Relaxed surfaces of Rb2CsVSe3S (Pnma)

Miller indices refer to the conventional cell with roughly a = 9.9 Å, b = 11.0 Å, c = 9.7 Å. A slab's termination, or an adsorbate's site, needn't be the most stable one. Unless it was free, the lattice is the bulk crystal's, which may come from another functional.

A (001) slab (4 Cs, 8 Rb, 4 S, 12 Se and 4 V atoms), relaxed in r2SCAN+rVV10:
32
Lattice="9.9434 0 0 0 10.9533 0 0 0 25.9481" pbc="T T F"
S 1.87 8.215 8.149
Rb 9.689 5.783 8.658
Rb 9.689 10.647 8.658
Cs 3.732 2.738 9.703
Se 0.089 2.738 9.98
Se 6.804 0.851 10.065
Se 6.804 4.625 10.065
V 2.02 8.215 10.262
V 7.869 2.738 10.764
Se 3.086 6.326 10.958
Se 3.086 10.104 10.958
Se 9.818 8.215 11.156
Cs 6.227 8.215 11.332
Rb 0.428 0.482 12.668
Rb 0.428 4.994 12.668
S 7.896 2.738 12.897
S 2.924 2.738 13.052
Rb 5.399 0.482 13.28
Rb 5.399 4.994 13.28
Cs 1.255 8.215 14.616
Se 4.847 8.215 14.792
Se 8.058 6.326 14.99
Se 8.058 10.104 14.99
V 2.897 2.738 15.184
V 6.992 8.215 15.686
Se 1.832 0.851 15.883
Se 1.832 4.625 15.883
Se 5.061 2.738 15.968
Cs 8.703 2.738 16.245
Rb 4.718 5.783 17.29
Rb 4.718 10.647 17.29
S 6.842 8.215 17.799

A (001) slab with H added as an adsorbate (4 Cs, 1 H, 8 Rb, 4 S, 12 Se and 4 V atoms, net moment 1 μB), relaxed in r2SCAN+rVV10 with the first 19 atoms held:
33
Lattice="9.9434 0 0 0 10.9533 0 0 0 25.9481" pbc="T T F"
S 1.87 8.215 6.899
Rb 9.689 5.783 7.408
Rb 9.689 10.647 7.408
Cs 3.732 2.738 8.453
Se 0.089 2.738 8.73
Se 6.804 0.851 8.815
Se 6.804 4.625 8.815
V 2.02 8.215 9.012
V 7.869 2.738 9.514
Se 3.086 6.326 9.708
Se 3.086 10.104 9.708
Se 9.818 8.215 9.906
Cs 6.227 8.215 10.082
Rb 0.428 0.482 11.418
Rb 0.428 4.994 11.418
S 7.896 2.738 11.647
S 2.924 2.738 11.802
Rb 5.399 0.482 12.03
Rb 5.399 4.994 12.03
Cs 1.369 8.225 13.287
Se 4.875 8.209 13.654
Se 8.144 6.266 13.789
Se 8.131 10.182 13.827
V 2.896 2.742 13.933
V 7.128 8.213 14.392
Se 1.837 0.859 14.643
Se 1.827 4.624 14.634
Se 5.066 2.75 14.706
Cs 8.71 2.747 14.987
Rb 4.697 5.748 16.011
Rb 4.742 10.691 15.989
S 6.725 8.201 16.695
H 7.969 8.227 17.21

A (001) slab with H added as an adsorbate (4 Cs, 1 H, 8 Rb, 4 S, 12 Se and 4 V atoms, net moment 1 μB), relaxed in r2SCAN+rVV10 with the first 19 atoms held:
33
Lattice="9.9434 0 0 0 10.9533 0 0 0 25.9481" pbc="T T F"
S 1.87 8.215 6.899
Rb 9.689 5.783 7.408
Rb 9.689 10.647 7.408
Cs 3.732 2.738 8.453
Se 0.089 2.738 8.73
Se 6.804 0.851 8.815
Se 6.804 4.625 8.815
V 2.02 8.215 9.012
V 7.869 2.738 9.514
Se 3.086 6.326 9.708
Se 3.086 10.104 9.708
Se 9.818 8.215 9.906
Cs 6.227 8.215 10.082
Rb 0.428 0.482 11.418
Rb 0.428 4.994 11.418
S 7.896 2.738 11.647
S 2.924 2.738 11.802
Rb 5.399 0.482 12.03
Rb 5.399 4.994 12.03
Cs 1.484 8.172 13.24
Se 5.002 8.267 13.546
Se 8.21 6.232 13.777
V 2.894 2.721 13.935
Se 8.023 10.208 13.88
Se 1.813 0.836 14.643
Se 1.849 4.617 14.622
V 7.123 8.042 14.644
Se 5.051 2.721 14.726
H 9.248 10.388 14.685
Cs 8.7 2.876 15.051
Rb 4.661 5.789 16.063
Rb 4.768 10.591 16.055
S 6.854 8.106 16.752

A (001) slab with H added as an adsorbate (4 Cs, 1 H, 8 Rb, 4 S, 12 Se and 4 V atoms, net moment 1 μB), relaxed in r2SCAN+rVV10 with the first 19 atoms held:
33
Lattice="9.9434 0 0 0 10.9533 0 0 0 25.9481" pbc="T T F"
S 1.87 8.215 6.899
Rb 9.689 5.783 7.408
Rb 9.689 10.647 7.408
Cs 3.732 2.738 8.453
Se 0.089 2.738 8.73
Se 6.804 0.851 8.815
Se 6.804 4.625 8.815
V 2.02 8.215 9.012
V 7.869 2.738 9.514
Se 3.086 6.326 9.708
Se 3.086 10.104 9.708
Se 9.818 8.215 9.906
Cs 6.227 8.215 10.082
Rb 0.428 0.482 11.418
Rb 0.428 4.994 11.418
S 7.896 2.738 11.647
S 2.924 2.738 11.802
Rb 5.399 0.482 12.03
Rb 5.399 4.994 12.03
Cs 1.309 8.173 13.3
Se 8.089 6.394 13.626
Se 4.881 8.277 13.586
Se 8.102 10.157 13.811
V 2.998 2.906 13.982
V 7.045 8.237 14.439
Se 1.884 0.821 14.606
Se 1.819 4.769 14.644
Se 5.158 2.834 14.796
Cs 8.709 2.938 14.937
H 1.538 0.989 16.03
Rb 4.999 10.718 16.032
Rb 4.659 5.885 16.112
S 6.94 8.146 16.557
